Relaxed structures from a DFT study of Au on W's site in free-standing monolayer 2H-WS2

They can include metastable forms and reference structures, such as a clean host or a free molecule. Learned potentials proposed many of the starting structures, and made any amorphous part.

A slab (AuS72W35, charge -1, net moment 4 μB), relaxed in HSE06:
108
Lattice="18.9535 0 0 -9.4768 16.4142 0 0 0 19" pbc="T T F"
S -0.045 2.099 7.806
S -7.681 15.326 7.806
S 3.171 1.831 7.921
S 6.337 1.824 7.948
S -1.608 4.649 7.941
S 1.591 4.649 7.922
S 4.748 4.576 7.948
S -6.254 12.697 7.941
S -4.654 15.467 7.922
S 9.486 1.824 7.974
S 12.634 1.82 7.988
S 15.789 1.79 8.01
S 7.905 4.563 7.969
S 11.058 4.559 7.983
S 14.207 4.558 7.984
S -3.168 7.316 7.976
S -0.003 7.336 7.961
S 3.164 7.324 7.962
S 6.323 7.303 7.973
S 9.478 7.296 7.983
S 12.632 7.293 7.985
S -4.725 10.013 7.976
S -1.573 10.035 7.972
S 1.579 10.042 7.974
S 4.73 10.031 7.98
S 7.893 10.031 7.988
S 11.051 10.024 7.984
S -3.125 12.744 7.961
S 6.284 12.747 8.002
S 0.009 12.761 7.974
S 3.148 12.76 7.988
S 9.445 12.777 8.009
S -1.552 15.492 7.962
S 1.576 15.495 7.981
S 4.705 15.482 8.003
S 7.83 15.463 8.049
Au 0.36 0.21 9.264
W 4.742 2.737 9.488
W 7.899 2.735 9.521
W 11.054 2.735 9.54
W 14.21 2.735 9.546
W -1.608 2.849 9.498
W 1.587 2.83 9.451
W -3.169 5.502 9.534
W -0.002 5.516 9.508
W 3.165 5.497 9.507
W 6.319 5.473 9.521
W 9.476 5.471 9.536
W 12.633 5.472 9.543
W -4.739 8.207 9.542
W -1.58 8.222 9.534
W 1.581 8.222 9.528
W 4.737 8.208 9.533
W 7.896 8.205 9.54
W 11.056 8.204 9.543
W -6.297 10.918 9.534
W -3.147 10.935 9.534
W 0.001 10.943 9.537
W 3.149 10.937 9.544
W 6.299 10.923 9.549
W 9.474 10.938 9.545
W -7.814 13.597 9.497
W -4.701 13.655 9.508
W -1.566 13.672 9.528
W 1.57 13.672 9.544
W -6.233 16.373 9.451
W -3.134 16.406 9.507
W 0 16.412 9.533
W 3.133 16.407 9.55
W 7.827 13.643 9.591
W 4.706 13.659 9.565
W 6.252 16.37 9.592
S 3.137 1.811 10.998
S -0.024 1.94 11.028
S -7.81 15.423 11.027
S 6.305 1.824 11.062
S 9.467 1.825 11.09
S 12.629 1.826 11.104
S 15.819 1.831 11.08
S 4.732 4.549 11.062
S -1.578 4.62 11.087
S 1.585 4.588 11.056
S 7.89 4.555 11.084
S 11.051 4.559 11.098
S 14.215 4.564 11.099
S -3.158 7.311 11.099
S 0.004 7.313 11.086
S 3.158 7.297 11.084
S 6.315 7.286 11.09
S 9.474 7.291 11.098
S 12.633 7.294 11.102
S -4.725 10.024 11.099
S -1.575 10.033 11.099
S 1.573 10.028 11.099
S 4.724 10.014 11.103
S 7.897 10.024 11.103
S 11.06 10.028 11.099
S -6.266 12.737 11.087
S 3.13 12.75 11.114
S 6.266 12.717 11.131
S -3.142 12.761 11.086
S -0.005 12.762 11.099
S 9.496 12.783 11.08
S -4.711 15.492 11.056
S -1.578 15.5 11.084
S 1.558 15.498 11.104
S 4.67 15.481 11.132
S 7.737 15.409 11.194

A slab (AuS72W35, charge -1), relaxed in HSE06:
108
Lattice="18.9535 0 0 -9.4768 16.4142 0 0 0 19" pbc="T T F"
S 6.343 1.832 7.941
S 9.487 1.826 7.941
S 12.633 1.821 7.94
S -0.006 1.976 7.941
S -1.583 4.613 7.926
S 1.602 4.646 7.923
S 4.757 4.579 7.942
S 7.909 4.567 7.942
S 11.063 4.563 7.943
S 14.215 4.555 7.943
S -3.164 7.304 7.94
S -0.003 7.323 7.939
S 3.164 7.32 7.937
S 6.324 7.303 7.942
S 9.482 7.299 7.943
S 12.636 7.296 7.941
S -4.734 10.024 7.94
S -1.582 10.031 7.937
S 1.568 10.033 7.937
S 4.719 10.022 7.937
S 7.892 10.028 7.94
S 11.053 10.032 7.943
S -6.276 12.738 7.925
S 3.125 12.748 7.933
S 6.257 12.719 7.938
S -3.139 12.752 7.938
S -0.006 12.758 7.937
S -7.778 15.419 7.939
S 7.739 15.41 7.937
S -4.658 15.481 7.923
S -1.557 15.496 7.936
S 1.562 15.492 7.937
S 4.668 15.473 7.939
S 3.196 1.846 7.957
S 15.801 1.799 7.964
S 9.457 12.778 7.961
Au 0.549 0.322 9.499
W 7.915 2.742 9.5
W 11.062 2.738 9.5
W 14.211 2.727 9.501
W -1.615 2.828 9.502
W 4.769 2.755 9.5
W 1.638 2.879 9.499
W -3.161 5.487 9.5
W 0.004 5.514 9.5
W 3.174 5.512 9.501
W 6.332 5.484 9.5
W 9.485 5.476 9.5
W 12.64 5.474 9.5
W -4.74 8.207 9.5
W -1.584 8.219 9.5
W 1.578 8.221 9.501
W 4.738 8.213 9.501
W 7.901 8.21 9.5
W 11.06 8.209 9.5
W -6.307 10.935 9.5
W -3.153 10.935 9.5
W -0.008 10.94 9.5
W 3.139 10.935 9.501
W 6.29 10.915 9.5
W 9.466 10.941 9.5
W -7.842 13.6 9.498
W 4.683 13.647 9.501
W 7.809 13.646 9.5
W -4.703 13.663 9.499
W -1.57 13.672 9.5
W 1.562 13.667 9.5
W 6.249 16.348 9.501
W -6.17 16.395 9.5
W -3.119 16.409 9.499
W 0.004 16.412 9.5
W 3.122 16.406 9.501
S 3.195 1.846 11.042
S 15.8 1.799 11.039
S 9.458 12.779 11.038
S 6.343 1.832 11.058
S 9.487 1.826 11.059
S 12.632 1.821 11.061
S -0.01 1.978 11.061
S -1.583 4.615 11.076
S 1.602 4.644 11.077
S 4.757 4.578 11.058
S 7.909 4.567 11.058
S 11.062 4.562 11.058
S 14.216 4.556 11.057
S -3.164 7.305 11.06
S -0.003 7.323 11.062
S 3.164 7.32 11.064
S 6.324 7.303 11.059
S 9.482 7.299 11.058
S 12.636 7.296 11.06
S -4.734 10.024 11.06
S -1.582 10.031 11.064
S 1.568 10.033 11.064
S 4.719 10.022 11.064
S 7.892 10.028 11.06
S 11.053 10.032 11.057
S -6.277 12.739 11.075
S 3.124 12.748 11.068
S 6.257 12.719 11.062
S -3.139 12.753 11.061
S -0.006 12.758 11.063
S -7.778 15.424 11.056
S 7.74 15.409 11.065
S -4.657 15.482 11.076
S -1.558 15.497 11.063
S 1.562 15.492 11.064
S 4.667 15.473 11.063

A slab (AuS72W35, charge -1, net moment 2 μB), relaxed in HSE06:
108
Lattice="18.9535 0 0 -9.4768 16.4142 0 0 0 19" pbc="T T F"
S -0.049 2.112 7.828
S -7.711 15.327 7.849
S 3.154 1.82 7.94
S 4.744 4.567 7.95
S -1.609 4.658 7.941
S 1.59 4.654 7.93
S -6.263 12.696 7.947
S -4.662 15.463 7.931
S 6.327 1.821 7.951
S 9.482 1.821 7.971
S 12.633 1.819 7.983
S 15.796 1.793 8.01
S 7.901 4.558 7.967
S 11.055 4.555 7.979
S 14.206 4.556 7.979
S -3.169 7.318 7.971
S -0.002 7.341 7.957
S 3.166 7.325 7.959
S 6.321 7.298 7.97
S 9.476 7.29 7.978
S 12.632 7.289 7.979
S -4.727 10.013 7.972
S -1.573 10.037 7.968
S 1.581 10.044 7.969
S 4.735 10.034 7.975
S 7.894 10.023 7.983
S 11.052 10.016 7.982
S -3.129 12.744 7.961
S 0.008 12.762 7.97
S 3.151 12.761 7.981
S 6.303 12.756 8.005
S 9.451 12.757 8.006
S -1.557 15.492 7.961
S 1.574 15.495 7.977
S 4.702 15.482 7.995
S 7.833 15.478 8.043
Au 0.408 0.274 9.357
W 4.735 2.733 9.495
W 7.895 2.731 9.521
W 11.052 2.732 9.536
W 14.209 2.733 9.541
W 1.567 2.843 9.468
W -1.611 2.865 9.504
W -3.174 5.506 9.531
W -0.004 5.528 9.51
W 3.168 5.501 9.508
W 6.315 5.468 9.52
W 9.474 5.466 9.533
W 12.632 5.469 9.538
W -1.581 8.225 9.529
W 1.581 8.226 9.524
W 4.739 8.211 9.528
W 7.895 8.198 9.536
W 11.055 8.197 9.539
W 14.213 8.207 9.537
W -6.296 10.912 9.534
W -3.148 10.934 9.531
W 0.002 10.945 9.532
W 3.153 10.94 9.538
W 6.305 10.924 9.545
W 9.474 10.925 9.546
W -7.832 13.576 9.512
W -4.702 13.649 9.513
W -1.567 13.67 9.526
W 1.572 13.671 9.538
W -6.241 16.349 9.47
W -3.136 16.404 9.511
W -0.001 16.41 9.53
W 3.133 16.408 9.545
W 7.862 13.644 9.591
W 4.708 13.662 9.557
W 6.262 16.357 9.579
S 3.128 1.807 11.009
S -7.813 15.404 11.027
S 6.303 1.822 11.066
S 9.467 1.822 11.087
S 12.629 1.825 11.1
S 15.819 1.826 11.073
S -0.031 2.014 11.074
S 4.731 4.548 11.065
S -1.586 4.639 11.09
S 1.587 4.61 11.061
S 7.888 4.552 11.082
S 11.05 4.556 11.093
S 14.213 4.562 11.095
S -3.161 7.315 11.095
S 0.003 7.324 11.085
S 3.161 7.305 11.081
S 6.313 7.284 11.087
S 9.473 7.284 11.094
S 12.634 7.289 11.097
S -4.724 10.02 11.097
S -1.574 10.035 11.094
S 1.576 10.033 11.094
S 4.728 10.018 11.099
S 7.893 10.014 11.102
S 11.062 10.015 11.098
S -6.266 12.723 11.093
S 6.279 12.723 11.119
S -3.14 12.756 11.086
S -0.003 12.762 11.095
S 3.135 12.751 11.108
S 9.493 12.752 11.096
S -4.701 15.484 11.066
S -1.576 15.497 11.084
S 1.559 15.496 11.099
S 4.672 15.481 11.124
S 7.752 15.424 11.172

A slab (AuS72W35, charge -2, net moment 1 μB), relaxed in r2SCAN+rVV10:
108
Lattice="19.0199 0 0 -9.5099 16.4717 0 0 0 19" pbc="T T F"
S 6.363 1.833 7.939
S 9.521 1.83 7.939
S 12.681 1.824 7.939
S -0.015 1.981 7.924
S -1.585 4.64 7.91
S 4.769 4.595 7.939
S 7.935 4.58 7.94
S 11.103 4.576 7.941
S 14.27 4.57 7.941
S 1.603 4.661 7.912
S -3.173 7.333 7.937
S 3.174 7.348 7.934
S 6.345 7.328 7.939
S 9.515 7.323 7.941
S 12.683 7.32 7.938
S -0.001 7.352 7.937
S -4.75 10.061 7.937
S -1.586 10.069 7.933
S 1.574 10.071 7.934
S 4.737 10.06 7.934
S 7.917 10.061 7.94
S 11.095 10.065 7.942
S -6.299 12.785 7.912
S -3.152 12.799 7.937
S -0.004 12.803 7.933
S 3.14 12.794 7.933
S 6.286 12.771 7.934
S -7.832 15.474 7.93
S -4.685 15.533 7.912
S -1.565 15.549 7.934
S 1.57 15.544 7.935
S 4.693 15.524 7.932
S 7.806 15.481 7.949
S 15.862 1.799 7.965
S 3.206 1.852 7.951
S 9.488 12.811 7.957
Au 0.545 0.33 9.491
W 7.942 2.748 9.5
W 11.103 2.743 9.501
W 14.266 2.733 9.502
W 4.78 2.76 9.498
W -1.631 2.866 9.5
W 1.658 2.9 9.496
W -3.164 5.509 9.501
W 0.004 5.532 9.5
W 3.173 5.533 9.5
W 6.351 5.502 9.5
W 9.518 5.493 9.501
W 12.688 5.492 9.501
W -4.755 8.238 9.501
W 4.753 8.243 9.501
W 7.927 8.237 9.502
W 11.101 8.235 9.501
W -1.588 8.251 9.501
W 1.586 8.255 9.501
W -6.324 10.98 9.501
W -3.163 10.974 9.501
W -0.007 10.98 9.501
W 3.152 10.974 9.502
W 6.308 10.959 9.503
W 9.5 10.976 9.502
W 11.148 13.617 9.5
W -4.728 13.713 9.499
W -1.573 13.72 9.501
W 1.569 13.714 9.502
W 4.708 13.698 9.503
W 7.852 13.679 9.503
W 6.272 16.4 9.503
W -6.185 16.459 9.496
W -3.139 16.456 9.499
W 0.004 16.467 9.501
W 3.138 16.456 9.502
S 15.862 1.801 11.039
S 3.204 1.85 11.042
S 9.49 12.811 11.048
S 6.361 1.833 11.06
S 9.52 1.83 11.063
S 12.681 1.824 11.064
S -0.017 1.97 11.063
S -1.585 4.639 11.09
S 4.768 4.593 11.06
S 7.934 4.579 11.061
S 11.103 4.576 11.062
S 14.27 4.571 11.061
S 1.602 4.657 11.086
S -3.173 7.333 11.065
S 3.174 7.346 11.068
S 6.344 7.327 11.064
S 9.516 7.322 11.062
S 12.683 7.319 11.064
S -0.001 7.351 11.065
S -4.75 10.061 11.065
S -1.587 10.069 11.069
S 1.574 10.071 11.07
S 4.736 10.059 11.07
S 7.917 10.061 11.065
S 11.096 10.065 11.061
S -6.299 12.786 11.088
S -3.153 12.8 11.063
S -0.005 12.803 11.069
S 3.139 12.793 11.072
S 6.286 12.77 11.072
S -7.841 15.478 11.055
S -4.688 15.534 11.084
S -1.567 15.549 11.067
S 1.569 15.544 11.069
S 4.691 15.525 11.073
S 7.804 15.481 11.058

A slab (AuS72W35, charge -2, net moment 1 μB), relaxed in r2SCAN+rVV10:
108
Lattice="19.0199 0 0 -9.5099 16.4717 0 0 0 19" pbc="T T F"
S -7.415 15.26 7.679
S -4.582 15.506 8.05
S 3.131 1.847 8.063
S 6.359 1.83 8.1
S -0.07 1.96 8.095
S 1.568 4.633 8.109
S 4.75 4.582 8.106
S 7.928 4.576 8.134
S -0.008 7.329 8.147
S 3.164 7.336 8.125
S 6.337 7.321 8.122
S 9.51 7.316 8.134
S -4.71 10.018 8.128
S -1.56 10.046 8.145
S 11.102 10.048 8.101
S 1.586 10.064 8.14
S 4.737 10.062 8.125
S 7.916 10.066 8.107
S -6.212 12.684 8.051
S -3.089 12.762 8.103
S 0.028 12.796 8.145
S 3.157 12.81 8.148
S 6.28 12.795 8.111
S 9.474 12.836 8.065
S -1.522 15.539 8.128
S 7.777 15.549 8.098
S 9.519 1.83 8.154
S 12.665 1.837 8.183
S 15.801 1.856 8.192
S -1.616 4.599 8.164
S 11.094 4.574 8.164
S 14.25 4.581 8.183
S -3.166 7.314 8.159
S 12.683 7.31 8.154
S 1.591 15.553 8.159
S 4.717 15.569 8.165
Au -9.137 16.257 8.928
W -7.812 13.701 9.511
W -6.261 16.385 9.511
W 4.738 2.725 9.635
W 9.517 11.004 9.637
W -4.68 13.681 9.628
W 7.915 2.743 9.692
W 1.531 2.81 9.665
W 11.078 2.75 9.732
W -3.177 5.512 9.737
W -0.004 5.509 9.712
W 3.166 5.503 9.674
W 6.331 5.488 9.681
W 9.5 5.495 9.706
W 12.666 5.5 9.732
W -4.747 8.227 9.717
W -1.581 8.236 9.72
W 1.586 8.24 9.703
W 4.753 8.235 9.687
W 7.921 8.243 9.682
W 11.09 8.243 9.693
W -6.307 10.937 9.662
W -3.141 10.962 9.696
W 0.013 10.971 9.712
W 3.165 10.975 9.703
W 6.325 10.976 9.675
W -1.556 13.708 9.696
W 1.585 13.72 9.72
W 4.735 13.717 9.713
W 7.839 13.738 9.668
W -3.116 16.462 9.661
W 0.01 16.466 9.716
W 3.146 16.463 9.738
W 15.77 0.039 9.754
W 14.238 2.758 9.755
W 17.359 2.792 9.752
S 3.116 1.748 11.124
S 9.553 12.898 11.125
S -7.78 15.472 11.102
S 6.305 1.822 11.226
S -0.006 1.901 11.232
S 4.739 4.541 11.221
S 6.339 7.319 11.245
S 7.945 10.095 11.222
S 11.083 10.098 11.227
S -6.314 12.802 11.16
S -3.152 12.799 11.247
S -4.735 15.536 11.16
S 7.858 15.523 11.234
S 9.482 1.832 11.277
S 12.648 1.831 11.306
S 15.819 1.846 11.321
S -1.591 4.613 11.303
S 1.596 4.593 11.252
S 7.903 4.575 11.254
S 11.071 4.588 11.287
S 14.247 4.599 11.306
S -3.169 7.334 11.294
S 0.01 7.328 11.277
S 3.177 7.315 11.252
S 9.498 7.338 11.255
S 12.663 7.341 11.277
S -4.744 10.065 11.26
S -1.573 10.063 11.278
S 1.595 10.058 11.275
S 4.761 10.059 11.253
S 0.006 12.799 11.278
S 3.166 12.796 11.277
S 6.328 12.79 11.254
S -1.581 15.545 11.26
S 1.571 15.545 11.294
S 4.716 15.54 11.304

A slab (AuS72W35, charge -2, net moment 1 μB), relaxed in r2SCAN+rVV10:
108
Lattice="19.0199 0 0 -9.5099 16.4717 0 0 0 19" pbc="T T F"
S -0.052 2.058 7.885
S -1.604 4.662 7.93
S 1.592 4.654 7.936
S 3.173 7.344 7.949
S 0 7.359 7.947
S -1.577 10.072 7.949
S 1.584 10.075 7.949
S -6.278 12.753 7.932
S -3.139 12.793 7.948
S 0.007 12.807 7.949
S 3.156 12.804 7.949
S -7.756 15.399 7.885
S -4.686 15.524 7.937
S -1.565 15.549 7.949
S 3.157 1.823 7.97
S 6.341 1.829 7.951
S 9.51 1.83 7.954
S 12.675 1.83 7.954
S 15.85 1.818 7.976
S 4.754 4.578 7.951
S 7.923 4.575 7.955
S 11.093 4.576 7.956
S 14.259 4.579 7.955
S -3.174 7.343 7.951
S 6.339 7.321 7.954
S 9.509 7.319 7.956
S 12.678 7.32 7.955
S -4.739 10.053 7.951
S 4.747 10.064 7.95
S 7.922 10.061 7.955
S 11.095 10.059 7.956
S 6.31 12.787 7.955
S 9.5 12.813 7.974
S 4.717 15.542 7.954
S 7.844 15.51 7.966
S 1.578 15.551 7.95
Au 0.502 0.293 9.485
W 4.753 2.744 9.51
W 7.924 2.742 9.515
W 11.092 2.745 9.517
W 14.257 2.745 9.518
W -1.637 2.874 9.511
W 1.575 2.863 9.505
W -3.178 5.527 9.517
W -0.006 5.546 9.513
W 3.175 5.523 9.513
W 6.337 5.491 9.515
W 9.508 5.489 9.517
W 12.678 5.493 9.518
W -4.754 8.237 9.518
W 4.754 8.242 9.516
W 7.923 8.233 9.517
W 11.096 8.232 9.518
W -1.585 8.256 9.517
W 1.586 8.256 9.515
W -6.314 10.957 9.517
W -3.154 10.972 9.517
W 0.004 10.984 9.516
W 3.162 10.98 9.516
W 6.322 10.965 9.517
W 9.506 10.973 9.518
W -7.847 13.617 9.512
W -4.712 13.695 9.514
W -1.568 13.718 9.516
W 1.58 13.721 9.516
W 4.726 13.71 9.518
W 7.876 13.704 9.523
W -6.245 16.404 9.505
W 6.296 16.434 9.522
W -3.141 16.46 9.513
W 0.004 16.468 9.516
W 3.147 16.465 9.517
S 3.152 1.821 11.043
S 6.337 1.829 11.074
S 9.508 1.829 11.078
S 12.674 1.83 11.08
S 15.854 1.823 11.059
S -0.048 2.037 11.115
S 1.591 4.645 11.084
S 4.752 4.574 11.074
S 7.921 4.573 11.076
S 11.092 4.575 11.078
S 14.26 4.579 11.08
S -1.6 4.658 11.097
S -3.173 7.342 11.084
S 3.172 7.34 11.081
S 6.338 7.319 11.078
S 9.508 7.318 11.079
S 12.679 7.32 11.081
S 0.001 7.356 11.083
S -4.739 10.054 11.085
S -1.576 10.072 11.085
S 1.584 10.074 11.083
S 4.745 10.062 11.083
S 7.921 10.06 11.081
S 11.096 10.059 11.08
S -6.28 12.759 11.097
S -3.14 12.795 11.083
S 0.006 12.808 11.084
S 3.154 12.802 11.085
S 6.306 12.782 11.084
S 9.506 12.813 11.062
S -7.776 15.413 11.114
S -4.693 15.528 11.085
S -1.568 15.55 11.081
S 4.711 15.541 11.085
S 7.83 15.502 11.086
S 1.576 15.551 11.082

A slab (AuS72W35, charge -2, net moment 3 μB), relaxed in r2SCAN+rVV10:
108
Lattice="19.0199 0 0 -9.5099 16.4717 0 0 0 19" pbc="T T F"
S -0.046 2.139 7.809
S -7.753 15.378 7.841
S 3.17 1.83 7.941
S -1.611 4.68 7.947
S 1.598 4.684 7.931
S -4.685 15.518 7.935
S 6.353 1.825 7.961
S 9.521 1.825 7.984
S 12.687 1.821 7.998
S 15.861 1.789 8.026
S 4.762 4.588 7.959
S 7.932 4.573 7.98
S 11.101 4.569 7.994
S 14.264 4.568 7.995
S -3.178 7.347 7.987
S 6.344 7.323 7.985
S 9.513 7.313 7.994
S 12.682 7.313 7.996
S -0.001 7.374 7.971
S 3.178 7.358 7.972
S 11.095 10.047 7.997
S -4.744 10.052 7.987
S -1.579 10.076 7.983
S 1.587 10.084 7.984
S 4.752 10.071 7.99
S 7.917 10.052 8
S -6.294 12.747 7.953
S -3.144 12.791 7.975
S 0.01 12.809 7.984
S 3.168 12.807 7.999
S 6.328 12.799 8.018
S 9.48 12.779 8.01
S -1.561 15.545 7.974
S 1.588 15.547 7.992
S 4.738 15.534 8.013
S 7.918 15.538 8.091
Au 0.439 0.309 9.328
W 4.752 2.743 9.504
W 7.926 2.738 9.536
W -1.617 2.884 9.515
W 1.587 2.871 9.47
W -3.176 5.527 9.549
W 3.177 5.526 9.522
W 6.339 5.487 9.536
W -0.001 5.551 9.523
W 4.756 8.242 9.548
W -1.585 8.258 9.548
W 1.588 8.259 9.542
W -3.16 10.974 9.549
W 11.138 13.598 9.524
W -4.729 13.703 9.527
W -1.573 13.719 9.544
W -6.264 16.411 9.474
W -3.152 16.458 9.524
W 0.002 16.466 9.547
W 11.098 2.738 9.554
W 14.27 2.737 9.56
W 9.511 5.482 9.551
W 12.684 5.485 9.557
W -4.754 8.237 9.557
W 7.924 8.223 9.556
W 11.099 8.221 9.558
W -6.317 10.961 9.552
W 0.001 10.987 9.551
W 3.164 10.979 9.558
W 6.322 10.964 9.566
W 9.505 10.957 9.563
W 1.58 13.719 9.558
W 4.734 13.709 9.58
W 7.906 13.668 9.606
W 6.303 16.408 9.608
W 3.154 16.459 9.564
S 3.139 1.815 11.017
S -7.871 15.468 11.04
S 6.324 1.826 11.081
S 9.503 1.826 11.108
S 12.682 1.827 11.122
S 15.888 1.83 11.095
S -0.024 2.003 11.071
S 1.593 4.628 11.08
S 4.746 4.563 11.081
S 7.917 4.564 11.101
S 11.095 4.568 11.115
S 14.271 4.574 11.118
S -1.583 4.654 11.113
S -3.168 7.342 11.119
S 3.172 7.332 11.103
S 6.335 7.306 11.108
S 9.509 7.307 11.117
S 12.683 7.312 11.121
S 0.005 7.352 11.106
S 7.918 10.044 11.124
S 11.104 10.048 11.12
S -4.742 10.061 11.121
S -1.58 10.075 11.118
S 1.581 10.071 11.118
S 4.744 10.054 11.124
S -6.299 12.781 11.116
S -3.157 12.807 11.105
S -0.004 12.81 11.119
S 3.15 12.797 11.132
S 6.309 12.768 11.149
S 9.527 12.78 11.12
S -4.735 15.542 11.082
S -1.585 15.553 11.103
S 1.57 15.55 11.121
S 4.701 15.533 11.151
S 7.815 15.479 11.191

A slab (AuS72W35, charge -2, net moment 1 μB), relaxed in HSE06:
108
Lattice="18.9535 0 0 -9.4768 16.4142 0 0 0 19" pbc="T T F"
S -7.373 15.2 7.682
S 3.121 1.846 8.067
S 6.338 1.825 8.108
S -0.076 1.96 8.102
S 1.561 4.62 8.115
S 4.734 4.569 8.113
S 7.9 4.562 8.142
S 3.152 7.313 8.133
S 6.314 7.298 8.131
S 9.476 7.291 8.143
S -4.691 9.983 8.137
S 1.581 10.03 8.149
S 4.72 10.028 8.133
S 7.887 10.031 8.113
S 11.065 10.013 8.108
S -6.183 12.636 8.055
S -3.074 12.717 8.111
S 6.256 12.752 8.116
S 9.439 12.789 8.067
S -4.558 15.451 8.054
S -1.514 15.486 8.137
S 7.74 15.5 8.102
S 9.485 1.825 8.164
S 12.617 1.833 8.192
S 15.737 1.857 8.198
S -1.615 4.585 8.173
S 11.054 4.561 8.173
S 14.198 4.571 8.192
S -3.155 7.291 8.168
S -0.008 7.306 8.156
S 12.639 7.287 8.164
S -1.553 10.013 8.154
S 0.029 12.753 8.154
S 3.146 12.768 8.156
S 1.585 15.501 8.168
S 4.698 15.52 8.173
Au -9.112 16.202 8.905
W -7.781 13.649 9.505
W -6.233 16.328 9.506
W 4.721 2.718 9.637
W 9.483 10.967 9.637
W -4.661 13.634 9.629
W 7.886 2.736 9.697
W 11.037 2.744 9.738
W 1.523 2.8 9.663
W -3.167 5.496 9.742
W -0.004 5.491 9.714
W 3.155 5.485 9.676
W 6.308 5.471 9.685
W 9.466 5.478 9.711
W 12.619 5.484 9.738
W -4.73 8.2 9.722
W -1.576 8.208 9.724
W 1.581 8.212 9.707
W 4.736 8.208 9.691
W 7.893 8.216 9.685
W 11.051 8.217 9.697
W -6.283 10.9 9.664
W -3.129 10.925 9.701
W 0.014 10.935 9.717
W 3.155 10.939 9.707
W 6.304 10.94 9.677
W -1.549 13.662 9.701
W 1.58 13.674 9.725
W 4.719 13.672 9.715
W 7.813 13.696 9.663
W -3.104 16.406 9.664
W 0.01 16.411 9.722
W 3.133 16.409 9.742
W 15.712 0.048 9.754
W 14.183 2.754 9.759
W 17.291 2.782 9.753
S 3.103 1.74 11.116
S 9.522 12.858 11.116
S -7.758 15.422 11.078
S 6.281 1.817 11.224
S -0.005 1.901 11.233
S 4.721 4.526 11.219
S 1.59 4.574 11.247
S 6.316 7.296 11.244
S 7.918 10.063 11.219
S 11.044 10.066 11.224
S 6.31 12.75 11.248
S -6.293 12.76 11.155
S -3.14 12.756 11.247
S -4.719 15.484 11.155
S 7.827 15.469 11.234
S 9.447 1.828 11.278
S 12.601 1.827 11.306
S 15.759 1.844 11.318
S -1.586 4.597 11.3
S 7.874 4.561 11.254
S 11.03 4.575 11.288
S 14.195 4.588 11.306
S -3.157 7.311 11.295
S 0.01 7.302 11.276
S 3.166 7.29 11.25
S 9.463 7.315 11.254
S 12.617 7.319 11.278
S -4.728 10.032 11.26
S -1.567 10.03 11.278
S 1.591 10.024 11.274
S 4.746 10.027 11.251
S 0.007 12.756 11.278
S 3.158 12.754 11.276
S -1.576 15.492 11.26
S 1.566 15.493 11.295
S 4.702 15.49 11.301

A slab (AuS72W35, charge -2, net moment 1 μB), relaxed in HSE06:
108
Lattice="18.9535 0 0 -9.4768 16.4142 0 0 0 19" pbc="T T F"
S 6.341 1.826 7.945
S 9.49 1.822 7.942
S 12.643 1.816 7.942
S -0.006 1.991 7.932
S -1.578 4.639 7.912
S 4.753 4.581 7.944
S 7.909 4.561 7.944
S 11.068 4.556 7.945
S 14.225 4.551 7.945
S 1.601 4.655 7.917
S -3.162 7.313 7.941
S 0 7.334 7.94
S 3.164 7.327 7.937
S 6.323 7.299 7.943
S 9.484 7.292 7.944
S 12.641 7.29 7.942
S -4.735 10.028 7.94
S -1.583 10.038 7.937
S 1.568 10.039 7.937
S 4.719 10.024 7.936
S 7.886 10.017 7.943
S 11.06 10.022 7.946
S -6.289 12.745 7.92
S 3.128 12.748 7.936
S 6.267 12.721 7.937
S -3.148 12.758 7.943
S -0.007 12.761 7.937
S 7.769 15.414 7.947
S -4.678 15.482 7.92
S -1.564 15.495 7.938
S 1.563 15.49 7.939
S 4.671 15.463 7.932
S 3.198 1.848 7.959
S 15.824 1.781 7.977
S 9.454 12.742 7.953
S -7.834 15.431 7.95
Au 0.516 0.341 9.496
W 7.917 2.737 9.5
W 11.068 2.731 9.5
W 14.224 2.72 9.5
W 4.766 2.752 9.5
W -1.606 2.876 9.5
W 1.663 2.9 9.499
W -3.154 5.496 9.5
W 0.006 5.524 9.5
W 3.165 5.522 9.5
W 6.331 5.481 9.5
W 9.487 5.47 9.5
W 12.647 5.468 9.5
W -4.739 8.211 9.5
W -1.583 8.228 9.5
W 1.581 8.231 9.501
W 4.738 8.215 9.501
W 7.9 8.201 9.501
W 11.064 8.199 9.5
W -6.303 10.942 9.5
W -3.156 10.938 9.5
W -0.009 10.945 9.501
W 3.141 10.935 9.501
W 6.284 10.917 9.501
W 9.467 10.925 9.5
W 4.69 13.648 9.501
W 7.842 13.604 9.5
W 11.084 13.563 9.5
W -4.72 13.669 9.5
W -1.572 13.674 9.5
W 1.562 13.666 9.5
W 6.25 16.314 9.5
W -6.173 16.407 9.499
W -3.131 16.399 9.5
W 0.002 16.41 9.5
W 3.128 16.398 9.5
S 3.197 1.847 11.039
S 15.824 1.782 11.023
S 9.455 12.742 11.048
S -7.838 15.433 11.045
S 6.341 1.826 11.055
S 9.489 1.822 11.058
S 12.644 1.816 11.058
S -0.006 1.987 11.064
S -1.578 4.638 11.088
S 4.753 4.58 11.056
S 7.909 4.561 11.057
S 11.068 4.556 11.056
S 14.225 4.55 11.055
S 1.601 4.654 11.083
S -3.162 7.313 11.06
S 0 7.333 11.061
S 3.164 7.326 11.064
S 6.323 7.299 11.058
S 9.484 7.292 11.057
S 12.641 7.29 11.059
S -4.735 10.029 11.06
S -1.583 10.038 11.064
S 1.567 10.039 11.064
S 4.719 10.023 11.065
S 7.886 10.017 11.058
S 11.06 10.022 11.055
S -6.289 12.746 11.08
S 3.128 12.748 11.066
S 6.267 12.722 11.064
S -3.148 12.758 11.058
S -0.008 12.761 11.064
S 7.77 15.414 11.053
S -4.679 15.482 11.08
S -1.564 15.495 11.062
S 1.563 15.49 11.062
S 4.671 15.463 11.069
